Relaxed structures: F-43m BP(111)B on P63mc ZnO(0001)A

4 cells of BP(111)B on 4 of ZnO(0001)A, with [01-1] along [11-20]; the film is strained by +1.0% and +1.0% in the plane and −0.1% along its normal. The learned potential PET-MAD placed the film on the substrate, for up to three pairs of terminations. DFT then relaxed up to 6 Å on each side of the interface, with the rest of the substrate held and the rest of the film rigid, and the same atoms of each slab alone.

The strained slab of F-43m BP(111)B alone (36 B and 36 P atoms), relaxed in r2SCAN+rVV10:
72
Lattice="6.4641 0 0 -3.232 5.5981 0 0 0 35.84" pbc="T T F"
B 1.614 2.795 6.95
P -1.619 4.66 7.507
P 0.052 1.893 7.739
P 3.175 1.893 7.74
P 1.613 4.597 7.739
B -1.619 2.874 8.299
B -3.166 5.553 8.299
B -0.073 5.553 8.299
B 1.613 2.795 8.674
P 4.844 2.792 10.313
P -0.002 5.594 10.314
P 3.226 5.595 10.313
P 1.612 2.794 10.511
B 1.612 0.904 11.016
B 4.844 0.928 10.986
B -0.025 3.739 11.016
B 3.248 3.74 11.016
P 1.611 0.927 12.974
P 4.843 0.927 12.974
P -0.005 3.727 12.974
P 3.227 3.727 12.974
B -0.005 1.861 13.622
B 3.227 1.861 13.622
B -1.621 4.66 13.622
B 1.611 4.66 13.622
P -0.005 1.86 15.584
P 3.227 1.86 15.584
P -1.621 4.66 15.584
P 1.611 4.66 15.584
B 1.611 2.794 16.232
B 4.843 2.794 16.232
B -0.005 5.593 16.232
B 3.227 5.593 16.232
P 1.611 2.794 18.194
P 4.843 2.794 18.194
P -0.005 5.593 18.194
P 3.227 5.593 18.194
B 1.611 0.928 18.842
B 4.843 0.928 18.842
B -0.005 3.727 18.842
B 3.227 3.727 18.842
P 1.611 0.927 20.805
P 4.843 0.927 20.805
P -0.005 3.727 20.805
P 3.227 3.727 20.805
B -0.005 1.861 21.452
B 3.227 1.861 21.452
B -1.621 4.66 21.452
B 1.611 4.66 21.452
P -0.005 1.86 23.415
P 3.227 1.86 23.415
P -1.621 4.66 23.415
P 1.611 4.66 23.415
B 1.611 2.794 24.062
B 4.843 2.794 24.062
B -0.005 5.593 24.062
B 3.227 5.593 24.062
P 6.46 0.005 26.021
P 1.607 2.794 26.021
P 4.849 2.792 26.021
P -0.004 5.596 26.034
B 3.229 3.731 26.622
B 1.605 0.935 26.677
B 4.85 0.934 26.677
B -0.005 3.723 26.674
P 1.549 0.963 28.721
P 4.889 0.965 28.72
P -0.009 3.666 28.717
P 3.221 3.731 28.665
B 3.217 1.808 28.892
B -1.576 4.692 28.891
B 1.555 4.693 28.889

The interface (36 B, 36 O, 36 P and 36 Zn atoms), relaxed in r2SCAN+rVV10:
144
Lattice="6.4641 0 0 -3.232 5.5981 0 0 0 60.48" pbc="T T F"
O 1.612 0.902 6.933
O -0.032 3.749 6.939
O 3.259 3.75 6.937
Zn -1.618 4.667 7.442
Zn 0.236 2.005 7.515
Zn 2.99 2.005 7.511
Zn 1.613 4.393 7.505
O 1.615 4.678 9.447
O -0.012 1.861 9.454
O 3.242 1.861 9.45
O -1.617 4.666 9.491
Zn 1.615 0.912 10.09
Zn 4.846 0.931 10.093
Zn -0.019 3.743 10.089
Zn 3.249 3.742 10.089
O 1.616 0.933 12.06
O 4.848 0.933 12.06
O 0 3.732 12.06
O 3.232 3.732 12.06
Zn 0 1.866 12.685
Zn 3.232 1.866 12.685
Zn -1.616 4.665 12.685
Zn 1.616 4.665 12.685
O 0 1.866 14.661
O 3.232 1.866 14.661
O -1.616 4.665 14.661
O 1.616 4.665 14.661
Zn 1.616 0.933 15.286
Zn 4.848 0.933 15.286
Zn 0 3.732 15.286
Zn 3.232 3.732 15.286
O 1.616 0.933 17.262
O 4.848 0.933 17.262
O 0 3.732 17.262
O 3.232 3.732 17.262
Zn 0 1.866 17.887
Zn 3.232 1.866 17.887
Zn -1.616 4.665 17.887
Zn 1.616 4.665 17.887
O 0 1.866 19.863
O 3.232 1.866 19.863
O -1.616 4.665 19.863
O 1.616 4.665 19.863
Zn 1.616 0.933 20.488
Zn 4.848 0.933 20.488
Zn 0 3.732 20.488
Zn 3.232 3.732 20.488
O 1.616 0.933 22.464
O 4.848 0.933 22.464
O 0 3.732 22.464
O 3.232 3.732 22.464
Zn 0 1.866 23.089
Zn 3.232 1.866 23.089
Zn -1.616 4.665 23.089
Zn 1.616 4.665 23.089
O -0.004 1.863 25.06
O 3.231 1.863 25.058
O -1.604 4.672 25.058
O 1.614 4.665 25.058
Zn 1.615 0.937 25.687
Zn 4.844 0.93 25.682
Zn 0.003 3.728 25.687
Zn 3.24 3.736 25.666
O 3.255 3.744 27.622
O 4.844 0.929 27.66
O 1.601 0.957 27.664
O 0.014 3.706 27.664
Zn -0.02 1.853 28.254
Zn 3.227 1.893 28.315
Zn 1.638 4.646 28.315
Zn -1.6 4.673 28.337
P 3.309 1.858 30.643
P -1.551 4.7 30.645
P 1.648 4.733 30.642
O -0.267 1.71 30.774
B 3.261 0.015 31.334
B -0.04 0.263 31.253
B -1.405 2.63 31.254
B 2.005 3.022 31.421
P 0.055 0.082 33.235
P -1.517 2.803 33.235
P 3.293 0.033 33.273
P 1.675 2.831 33.284
B 1.683 0.968 33.913
B 4.909 0.966 33.932
B 0.065 3.77 33.913
B 3.332 3.788 33.856
P 1.686 0.971 35.868
P 4.918 0.971 35.868
P 0.07 3.77 35.868
P 3.302 3.77 35.868
B 0.07 1.904 36.515
B 3.302 1.904 36.515
B -1.546 4.703 36.515
B 1.686 4.703 36.515
P 0.07 1.904 38.478
P 3.302 1.904 38.478
P -1.546 4.703 38.478
P 1.686 4.703 38.478
B 0.07 0.038 39.125
B 3.302 0.038 39.125
B -1.546 2.837 39.125
B 1.686 2.837 39.125
P 0.07 0.038 41.088
P 3.302 0.038 41.088
P -1.546 2.837 41.088
P 1.686 2.837 41.088
B 1.686 0.971 41.735
B 4.918 0.971 41.735
B 0.07 3.77 41.735
B 3.302 3.77 41.735
P 1.686 0.971 43.698
P 4.918 0.971 43.698
P 0.07 3.77 43.698
P 3.302 3.77 43.698
B 0.07 1.904 44.345
B 3.302 1.904 44.345
B -1.546 4.703 44.345
B 1.686 4.703 44.345
P 0.07 1.904 46.308
P 3.302 1.904 46.308
P -1.546 4.703 46.308
P 1.686 4.703 46.308
B 0.07 0.038 46.956
B 3.302 0.038 46.956
B -1.546 2.837 46.956
B 1.686 2.837 46.956
P 3.302 0.063 48.909
P -1.565 2.828 48.91
P 1.706 2.828 48.909
P 0.071 0.041 48.966
B 0.071 3.773 49.343
B 1.683 0.972 49.618
B 4.922 0.972 49.618
B 3.302 3.778 49.618
P 0.068 3.776 51.201
P 1.675 0.971 51.718
P 4.925 0.97 51.717
P 3.3 3.786 51.718
B 3.299 1.909 51.917
B 0.068 2.108 52.188
B -1.376 4.61 52.185
B 1.513 4.609 52.185
P 0.069 3.776 53.575

The strained slab of F-43m BP(111)B alone (36 B and 36 P atoms), relaxed in r2SCAN+rVV10:
72
Lattice="6.4641 0 0 -3.232 5.5981 0 0 0 38.4" pbc="T T F"
P 3.315 1.842 7.705
P -1.477 4.74 7.705
P 1.642 4.74 7.705
B 3.315 0.042 8.528
B 2.105 3.076 8.502
B 4.523 3.076 8.502
B 3.315 5.17 8.502
P 3.315 0.043 10.429
P 0.083 0.055 10.396
P -1.521 2.834 10.396
P 1.686 2.834 10.396
B 1.701 0.973 11.049
B 4.928 0.973 11.049
B 0.083 3.778 11.049
B 3.315 3.774 11.046
P 1.698 0.974 13.014
P 4.931 0.974 13.014
P 0.082 3.773 13.014
P 3.314 3.773 13.014
B 0.083 1.907 13.661
B 3.315 1.907 13.661
B -1.534 4.706 13.661
B 1.699 4.706 13.661
P 0.082 1.907 15.624
P 3.314 1.907 15.624
P -1.534 4.706 15.624
P 1.698 4.706 15.624
B 0.083 0.041 16.271
B 3.315 0.041 16.271
B -1.533 2.84 16.271
B 1.699 2.84 16.271
P 0.082 0.041 18.234
P 3.314 0.041 18.234
P -1.534 2.84 18.234
P 1.698 2.84 18.234
B 1.699 0.974 18.881
B 4.931 0.974 18.881
B 0.083 3.773 18.881
B 3.315 3.773 18.881
P 1.698 0.974 20.844
P 4.931 0.974 20.844
P 0.082 3.773 20.844
P 3.314 3.773 20.844
B 0.083 1.907 21.492
B 3.315 1.907 21.492
B -1.534 4.706 21.492
B 1.699 4.706 21.492
P 0.082 1.907 23.454
P 3.314 1.907 23.454
P -1.534 4.706 23.454
P 1.698 4.706 23.454
B 0.083 0.041 24.102
B 3.315 0.041 24.102
B -1.533 2.84 24.102
B 1.699 2.84 24.102
P 0.084 0.045 26.112
P 3.315 0.067 26.055
P -1.552 2.831 26.056
P 1.719 2.831 26.055
B 0.084 3.776 26.489
B 1.696 0.975 26.764
B 4.935 0.975 26.764
B 3.315 3.781 26.765
P 0.081 3.78 28.347
P 1.688 0.975 28.864
P 4.938 0.973 28.864
P 3.313 3.789 28.864
B 3.312 1.912 29.063
B 0.08 2.111 29.334
B -1.363 4.613 29.332
B 1.526 4.612 29.331
P 0.082 3.78 30.721
